Relaxed structures from a DFT study of the bcc W(110) / 3.5 H atoms per nm² / bcc W(110) junction

They can include metastable forms and reference structures, such as a clean host or a free molecule. Learned potentials proposed many of the starting structures, and made any amorphous part.

The stack (H2W79), relaxed in r2SCAN under constraints:
81
Lattice="7.7624 0 0 2.5875 7.3185 0 0 0 34" pbc="T T F"
W 3.881 0 6.5
W 1.294 0.915 6.5
W 6.469 1.83 6.5
W 3.881 2.744 6.5
W 1.294 3.659 6.5
W 6.469 4.574 6.5
W 3.881 5.489 6.5
W 9.056 6.404 6.5
W 0 0 8.741
W 5.175 0.915 8.741
W 2.587 1.83 8.741
W 7.762 2.744 8.741
W 5.175 3.659 8.741
W 2.587 4.574 8.741
W 7.762 5.489 8.741
W 5.175 6.404 8.741
W 3.882 0.001 10.983
W 1.294 0.915 10.985
W 6.471 1.831 10.987
W 3.882 2.745 10.989
W 1.294 3.659 10.988
W 6.469 4.575 10.984
W 3.881 5.489 10.983
W 9.057 6.405 10.99
W 5.182 0.92 13.231
W 2.592 1.827 13.219
W 7.765 2.747 13.227
W 5.174 3.661 13.219
W 2.583 4.57 13.233
W 7.762 5.494 13.219
W 5.176 6.404 13.226
W 2.588 7.315 13.221
W 1.287 0.93 15.471
W 6.477 1.831 15.46
W 3.878 2.747 15.464
W 9.055 3.66 15.471
W 6.485 4.564 15.471
W 3.888 5.488 15.451
W 9.058 6.402 15.465
W 6.469 7.316 15.454
H 6.58 2.144 17.481
W 5.171 0.903 17.688
W 2.577 1.831 17.678
W 5.194 3.661 17.689
W 2.587 4.58 17.682
W 7.76 5.459 17.686
W 5.182 6.399 17.686
W 2.6 7.304 17.679
H 0.779 2.152 18.585
W 1.288 0.915 19.915
W 6.455 1.82 19.94
W 3.884 2.741 19.914
W 9.054 3.664 19.911
W 6.479 4.557 19.906
W 3.886 5.482 19.926
W 9.055 6.395 19.913
W 6.465 7.306 19.926
W 5.183 0.915 22.141
W 2.584 4.565 22.143
W 5.176 6.398 22.15
W 2.592 1.822 22.156
W 7.763 2.739 22.154
W 5.172 3.657 22.16
W 7.765 5.486 22.156
W 2.59 7.306 22.159
W 1.296 0.909 24.397
W 6.471 1.824 24.397
W 3.883 2.738 24.397
W 1.296 3.653 24.397
W 6.471 4.568 24.397
W 3.883 5.483 24.397
W 9.058 6.398 24.397
W 6.471 7.312 24.397
W 5.177 0.909 26.637
W 2.59 1.824 26.637
W 7.765 2.738 26.637
W 5.177 3.653 26.637
W 2.59 4.568 26.637
W 7.765 5.483 26.637
W 5.177 6.398 26.637
W 2.59 7.312 26.637

One of the parted halves (H2W40), relaxed in r2SCAN with the first 16 atoms held:
42
Lattice="7.7624 0 0 2.5875 7.3185 0 0 0 34" pbc="T T F"
W 3.882 0.004 24.491
W 1.294 0.918 24.491
W 6.469 1.833 24.491
W 3.882 2.748 24.491
W 9.057 3.663 24.491
W 6.469 4.578 24.491
W 3.882 5.492 24.491
W 9.057 6.407 24.491
W 7.763 0.004 26.732
W 5.175 0.918 26.732
W 2.588 1.833 26.732
W 7.763 2.748 26.732
W 5.175 3.663 26.732
W 2.588 4.578 26.732
W 7.763 5.492 26.732
W 5.175 6.407 26.732
H 3.494 0.539 16.734
H 6.853 1.297 16.735
W 5.175 0.918 17.798
W 2.589 1.845 17.824
W 7.764 2.746 17.82
W 5.161 3.691 17.843
W 2.587 4.577 17.84
W 7.775 5.463 17.843
W 5.173 6.409 17.82
W 2.585 7.309 17.824
W 3.878 0.003 19.999
W 1.294 0.918 19.999
W 6.472 1.834 19.999
W 3.879 2.748 19.999
W 9.056 3.667 20.007
W 6.469 4.578 20.002
W 3.881 5.488 20.007
W 9.058 6.407 19.999
W 7.761 0.005 22.246
W 5.175 0.918 22.244
W 2.589 1.832 22.246
W 7.763 2.749 22.248
W 5.175 3.663 22.249
W 2.587 4.578 22.248
W 7.762 5.492 22.249
W 5.175 6.406 22.247

One of the parted halves (H2W40), relaxed in r2SCAN with the first 16 atoms held:
42
Lattice="7.7624 0 0 2.5875 7.3185 0 0 0 34" pbc="T T F"
W 3.881 0 6.5
W 1.294 0.915 6.5
W 6.469 1.83 6.5
W 3.881 2.744 6.5
W 1.294 3.659 6.5
W 6.469 4.574 6.5
W 3.881 5.489 6.5
W 9.056 6.404 6.5
W 0 0 8.741
W 5.175 0.915 8.741
W 2.587 1.83 8.741
W 7.762 2.744 8.741
W 5.175 3.659 8.741
W 2.587 4.574 8.741
W 7.762 5.489 8.741
W 5.175 6.404 8.741
W 1.295 0.915 10.984
W 6.47 1.828 10.988
W 3.882 2.743 10.987
W 1.295 3.659 10.985
W 6.47 4.573 10.987
W 3.881 5.489 10.983
W 9.057 6.403 10.984
W 6.469 7.317 10.985
W 5.178 0.91 13.234
W 2.592 1.829 13.233
W 7.768 2.74 13.234
W 5.177 3.658 13.234
W 2.591 4.57 13.227
W 7.762 5.485 13.232
W 5.177 6.401 13.227
W 2.588 7.316 13.233
W 1.3 0.889 15.391
W 6.485 1.808 15.439
W 3.863 2.756 15.406
W 1.309 3.638 15.412
W 6.463 4.593 15.404
W 3.897 5.47 15.388
W 9.077 6.388 15.39
W 6.487 7.299 15.414
H 4.786 1.46 16.492
H 7.374 3.288 16.489

One of the parted halves (H2W48), relaxed in r2SCAN with the first 16 atoms held:
50
Lattice="7.7624 0 0 2.5875 7.3185 0 0 0 34" pbc="T T F"
W 3.881 0 6.5
W 1.294 0.915 6.5
W 6.469 1.83 6.5
W 3.881 2.744 6.5
W 1.294 3.659 6.5
W 6.469 4.574 6.5
W 3.881 5.489 6.5
W 9.056 6.404 6.5
W 0 0 8.741
W 5.175 0.915 8.741
W 2.587 1.83 8.741
W 7.762 2.744 8.741
W 5.175 3.659 8.741
W 2.587 4.574 8.741
W 7.762 5.489 8.741
W 5.175 6.404 8.741
W 3.882 0 10.984
W 1.294 0.915 10.984
W 6.47 1.829 10.984
W 3.882 2.745 10.984
W 1.295 3.658 10.984
W 6.469 4.573 10.984
W 3.882 5.489 10.986
W 9.057 6.403 10.986
W 0.001 0 13.225
W 5.176 0.914 13.224
W 2.589 1.829 13.225
W 7.764 2.743 13.225
W 5.177 3.658 13.224
W 2.589 4.572 13.225
W 7.763 5.489 13.222
W 5.176 6.402 13.222
W 3.879 0 15.472
W 1.295 0.911 15.473
W 6.469 1.83 15.48
W 3.884 2.742 15.48
W 1.295 3.661 15.473
W 6.473 4.573 15.472
W 3.883 5.486 15.474
W 9.058 6.405 15.474
W 2.566 4.589 17.64
W 7.761 5.469 17.631
W 5.179 6.421 17.631
W 2.612 7.301 17.64
W 5.168 0.895 17.652
W 2.597 1.815 17.655
W 7.755 2.757 17.654
W 5.183 3.677 17.653
H 6.858 1.284 18.706
H 3.494 3.286 18.706

One of the parted halves (H2W40), relaxed in r2SCAN with the first 16 atoms held:
42
Lattice="7.7624 0 0 2.5875 7.3185 0 0 0 34" pbc="T T F"
W 3.882 0.004 24.491
W 1.294 0.918 24.491
W 6.469 1.833 24.491
W 3.882 2.748 24.491
W 9.057 3.663 24.491
W 6.469 4.578 24.491
W 3.882 5.492 24.491
W 9.057 6.407 24.491
W 7.763 0.004 26.732
W 5.175 0.918 26.732
W 2.588 1.833 26.732
W 7.763 2.748 26.732
W 5.175 3.663 26.732
W 2.588 4.578 26.732
W 7.763 5.492 26.732
W 5.175 6.407 26.732
H 0.918 1.454 16.74
H 9.434 5.869 16.739
W 7.762 0.004 17.796
W 5.151 0.94 17.842
W 2.588 1.836 17.822
W 7.751 2.751 17.824
W 5.175 3.662 17.841
W 2.599 4.574 17.824
W 7.762 5.489 17.822
W 5.2 6.385 17.841
W 3.881 0.003 20.001
W 1.295 0.921 20
W 6.472 1.836 19.999
W 3.886 2.746 20.006
W 9.056 3.663 20
W 6.465 4.58 20.006
W 3.879 5.49 19.998
W 9.056 6.405 20
W 7.763 0.004 22.244
W 5.175 0.918 22.249
W 2.589 1.833 22.247
W 7.763 2.747 22.246
W 5.175 3.663 22.249
W 2.587 4.579 22.246
W 7.762 5.493 22.247
W 5.175 6.408 22.249

One of the parted halves (H2W40), relaxed in r2SCAN with the first 16 atoms held:
42
Lattice="7.7624 0 0 2.5875 7.3185 0 0 0 34" pbc="T T F"
W 3.881 0 6.5
W 1.294 0.915 6.5
W 6.469 1.83 6.5
W 3.881 2.744 6.5
W 1.294 3.659 6.5
W 6.469 4.574 6.5
W 3.881 5.489 6.5
W 9.056 6.404 6.5
W 0 0 8.741
W 5.175 0.915 8.741
W 2.587 1.83 8.741
W 7.762 2.744 8.741
W 5.175 3.659 8.741
W 2.587 4.574 8.741
W 7.762 5.489 8.741
W 5.175 6.404 8.741
W 3.882 0 10.984
W 1.295 0.914 10.988
W 6.47 1.829 10.987
W 3.882 2.744 10.985
W 1.295 3.659 10.987
W 6.468 4.575 10.983
W 3.882 5.489 10.984
W 9.056 6.403 10.985
W 5.178 0.915 13.233
W 2.592 1.826 13.235
W 7.764 2.744 13.233
W 5.179 3.657 13.227
W 2.587 4.571 13.232
W 7.765 5.487 13.227
W 5.175 6.402 13.233
W 2.591 7.315 13.234
W 1.31 0.895 15.438
W 6.45 1.843 15.405
W 3.896 2.724 15.412
W 9.05 3.681 15.405
W 6.484 4.556 15.388
W 3.902 5.475 15.389
W 9.074 6.386 15.413
W 6.475 7.295 15.391
H 7.375 0.546 16.491
H 2.2 2.375 16.487

One of the parted halves (W40), relaxed in r2SCAN with the first 16 atoms held:
40
Lattice="7.7624 0 0 2.5875 7.3185 0 0 0 34" pbc="T T F"
W 3.882 0.004 24.491
W 1.294 0.918 24.491
W 6.469 1.833 24.491
W 3.882 2.748 24.491
W 9.057 3.663 24.491
W 6.469 4.578 24.491
W 3.882 5.492 24.491
W 9.057 6.407 24.491
W 7.763 0.004 26.732
W 5.175 0.918 26.732
W 2.588 1.833 26.732
W 7.763 2.748 26.732
W 5.175 3.663 26.732
W 2.588 4.578 26.732
W 7.763 5.492 26.732
W 5.175 6.407 26.732
W 7.762 0.004 17.841
W 5.175 0.918 17.841
W 2.587 1.833 17.841
W 7.762 2.748 17.84
W 5.174 3.663 17.84
W 2.587 4.578 17.841
W 7.763 5.493 17.84
W 5.175 6.407 17.84
W 3.881 0.004 20.001
W 1.294 0.918 20
W 6.469 1.833 20.001
W 3.881 2.748 20.001
W 9.056 3.663 20.001
W 6.469 4.578 20.001
W 3.881 5.492 20.001
W 9.056 6.407 20.001
W 7.763 0.004 22.248
W 5.175 0.918 22.248
W 2.588 1.833 22.248
W 7.763 2.748 22.248
W 5.175 3.663 22.248
W 2.588 4.578 22.248
W 7.763 5.492 22.248
W 5.175 6.407 22.248

One of the parted halves (H2W48), relaxed in r2SCAN with the first 16 atoms held:
50
Lattice="7.7624 0 0 2.5875 7.3185 0 0 0 34" pbc="T T F"
W 3.881 0 6.5
W 1.294 0.915 6.5
W 6.469 1.83 6.5
W 3.881 2.744 6.5
W 1.294 3.659 6.5
W 6.469 4.574 6.5
W 3.881 5.489 6.5
W 9.056 6.404 6.5
W 0 0 8.741
W 5.175 0.915 8.741
W 2.587 1.83 8.741
W 7.762 2.744 8.741
W 5.175 3.659 8.741
W 2.587 4.574 8.741
W 7.762 5.489 8.741
W 5.175 6.404 8.741
W 3.88 0.001 10.984
W 1.293 0.914 10.984
W 6.468 1.829 10.985
W 3.88 2.745 10.986
W 1.293 3.659 10.986
W 6.468 4.575 10.985
W 3.88 5.49 10.984
W 9.056 6.403 10.984
W 7.761 0 13.225
W 5.174 0.915 13.224
W 2.587 1.829 13.225
W 7.761 2.745 13.222
W 5.174 3.659 13.222
W 2.586 4.575 13.225
W 7.761 5.489 13.224
W 5.174 6.404 13.225
W 1.292 0.918 15.473
W 6.47 1.829 15.472
W 3.88 2.743 15.474
W 9.054 3.661 15.474
W 6.464 4.575 15.472
W 3.879 5.486 15.473
W 9.053 6.405 15.48
W 6.468 7.317 15.48
W 2.562 1.846 17.64
W 7.758 2.726 17.631
W 5.176 3.678 17.631
W 2.609 4.558 17.64
W 7.752 0.014 17.656
W 5.18 0.934 17.653
W 7.753 5.47 17.653
W 5.181 6.39 17.656
H 3.49 0.544 18.708
H 9.444 5.861 18.708

One of the parted halves (W32), relaxed in r2SCAN with the first 16 atoms held:
32
Lattice="7.7624 0 0 2.5875 7.3185 0 0 0 34" pbc="T T F"
W 3.882 0.004 24.491
W 1.294 0.918 24.491
W 6.469 1.833 24.491
W 3.882 2.748 24.491
W 9.057 3.663 24.491
W 6.469 4.578 24.491
W 3.882 5.492 24.491
W 9.057 6.407 24.491
W 7.763 0.004 26.732
W 5.175 0.918 26.732
W 2.588 1.833 26.732
W 7.763 2.748 26.732
W 5.175 3.663 26.732
W 2.588 4.578 26.732
W 7.763 5.492 26.732
W 5.175 6.407 26.732
W 3.882 0.003 20.079
W 1.295 0.918 20.079
W 6.47 1.833 20.078
W 3.882 2.747 20.078
W 1.295 3.663 20.079
W 6.469 4.578 20.078
W 3.882 5.493 20.078
W 9.057 6.407 20.079
W 0.001 0.004 22.239
W 5.176 0.918 22.239
W 2.588 1.833 22.239
W 7.763 2.748 22.239
W 5.176 3.663 22.239
W 2.588 4.578 22.239
W 7.763 5.492 22.239
W 5.176 6.407 22.239
